Relaxed structures from a DFT study of gaseous CH2CHO; name: vinoxy radical

They can include metastable forms and fragments. An ion may have rearranged or come apart. Learned potentials proposed many of the starting structures.

The neutral form of the molecule with SMILES [CH2]C=O (2 C, 3 H and 1 O atoms, doublet), relaxed in ωB97X-D3(BJ):
6
pbc="F F F"
C -0.719 -0.104 -0.015
C 0.693 0.092 -0.006
O 1.292 0.572 0.954
H -1.219 -0.529 -0.878
H -1.297 0.18 0.856
H 1.249 -0.21 -0.912

The cation of the molecule with SMILES [CH2]C=O (2 C, 3 H and 1 O atoms, charge +1, singlet), relaxed in ωB97X-D3(BJ):
6
pbc="F F F"
C -0.63 0.013 0.143
C 0.712 -0.162 -0.319
O 0.721 0.683 0.578
H -1.283 0.71 -0.372
H -1.02 -0.653 0.907
H 1.501 -0.592 -0.938

The anion of the molecule with SMILES [CH2]C=O (2 C, 3 H and 1 O atoms, charge -1, singlet), relaxed in ωB97X-D3(BJ):
6
pbc="F F F"
C -0.714 -0.021 -0.039
C 0.661 0.029 0.061
O 1.397 0.428 1.009
H -1.176 -0.401 -0.947
H -1.353 0.316 0.775
H 1.184 -0.351 -0.859

The neutral form of the molecule with SMILES [CH]C=O (2 C, 2 H and 1 O atoms, triplet), relaxed in ωB97X-D3(BJ):
5
pbc="F F F"
C 0.88 -0.31 0.209
C -0.498 -0.113 -0.063
O -0.911 1.01 -0.348
H 1.706 0.394 0.214
H -1.176 -0.98 -0.013

The anion of the molecule with SMILES [CH]C=O (2 C, 2 H and 1 O atoms, charge -1, doublet), relaxed in ωB97X-D3(BJ):
5
pbc="F F F"
C 0.925 -0.396 0.149
C -0.437 -0.106 0.053
O -1.453 -0.831 -0.029
H 1.585 0.325 -0.354
H -0.62 1.007 0.182
